Relaxed surfaces of Nd8P4S3 (C2/m)

Miller indices refer to the conventional cell with roughly a = 11.6 Å, b = 11.6 Å, c = 8.2 Å, beta = 134.9°. A slab's termination, or an adsorbate's site, needn't be the most stable one. Unless it was free, the lattice is the bulk crystal's, which may come from another functional.

A (001) slab (16 Nd, 8 P and 6 S atoms), relaxed in r2SCAN+rVV10 with the first 15 atoms held:
30
Lattice="8.197 0 0 -0.012 8.197 0 0 0 24.2957" pbc="T T F"
P 0 0 10.718
P 4.098 0 10.718
Nd 2.033 2.036 10.731
Nd 6.174 2.02 10.718
P -0.006 4.098 10.718
Nd 2.011 6.177 10.718
Nd 6.152 6.161 10.704
Nd 0.017 0.017 13.565
Nd 4.081 0.023 13.62
P 2.049 2.052 13.62
S 6.148 2.052 13.62
Nd 0.017 4.081 13.62
S 2.043 6.151 13.62
S 6.142 6.151 13.62
Nd 4.081 4.087 13.676
S 2.057 2.06 7.703
S 6.13 2.056 7.746
S 2.047 6.133 7.746
P 6.123 6.132 7.704
Nd 4.117 4.123 8.014
Nd 8.166 4.116 7.977
Nd 4.104 8.172 7.977
Nd 8.161 8.172 7.958
Nd 2.078 2.081 16.417
Nd 6.116 2.093 16.41
Nd 2.084 6.119 16.41
Nd 6.121 6.13 16.406
P 4.106 4.112 16.497
P 8.19 4.114 16.653
P 4.102 8.196 16.653

A (010) slab (16 Nd, 8 P and 6 S atoms), relaxed in r2SCAN+rVV10 with the first 15 atoms held:
30
Lattice="8.194 0 0 -0.0179 8.2058 0 0 0 24.2623" pbc="T T F"
Nd 0 0 10.618
Nd -0.009 4.103 10.631
Nd 4.097 0 10.689
P 2.044 2.051 10.66
S 6.141 2.051 10.66
Nd 4.088 4.103 10.702
S 2.035 6.154 10.66
P 6.132 6.154 10.66
P 4.097 0 13.56
Nd 2.067 2.056 13.56
Nd 6.087 2.076 13.56
S -0.009 4.103 13.56
P 4.088 4.103 13.56
Nd 2.089 6.13 13.56
Nd 6.109 6.15 13.56
S 4.097 0 7.644
P -0.009 4.103 7.64
P 0 0 7.755
Nd 2.006 2.04 7.883
Nd 6.207 2.023 7.888
Nd 1.969 6.183 7.888
Nd 6.17 6.165 7.883
Nd 0 0 16.313
Nd 4.097 0 16.321
Nd -0.009 4.103 16.313
Nd 4.088 4.103 16.344
S 6.157 2.049 16.498
S 2.019 6.157 16.498
P 2.021 2.047 16.573
P 6.155 6.158 16.573

A (20-1) slab (16 Nd, 8 P and 6 S atoms), relaxed in r2SCAN+rVV10 with the first 15 atoms held:
30
Lattice="8.2059 0 0 -0.0059 8.2059 0 0 0 24.2475" pbc="T T F"
P 0 0 10.675
S 4.103 0 10.675
Nd 2.021 2.022 10.675
Nd 6.192 2.012 10.655
S -0.003 4.103 10.675
Nd 2.008 6.194 10.696
Nd 6.18 6.184 10.675
P 2.053 2.049 13.571
S 6.156 2.049 13.571
Nd 0.02 4.12 13.571
Nd 4.094 4.109 13.59
P 2.05 6.152 13.571
P 6.153 6.152 13.571
Nd 0.007 8.194 13.552
Nd 4.08 8.183 13.571
P 2.058 2.067 7.705
P 6.139 2.066 7.735
S 2.053 6.149 7.743
P 6.135 6.147 7.705
Nd 4.118 0.022 7.904
Nd 8.188 0.018 7.862
Nd 4.115 4.088 7.873
Nd 8.181 4.088 7.904
Nd 2.096 2.088 16.33
Nd 6.106 2.098 16.321
Nd 2.102 6.099 16.333
Nd 6.113 6.109 16.33
P 4.112 4.091 16.494
S 4.114 0.002 16.563
S 8.201 4.092 16.563
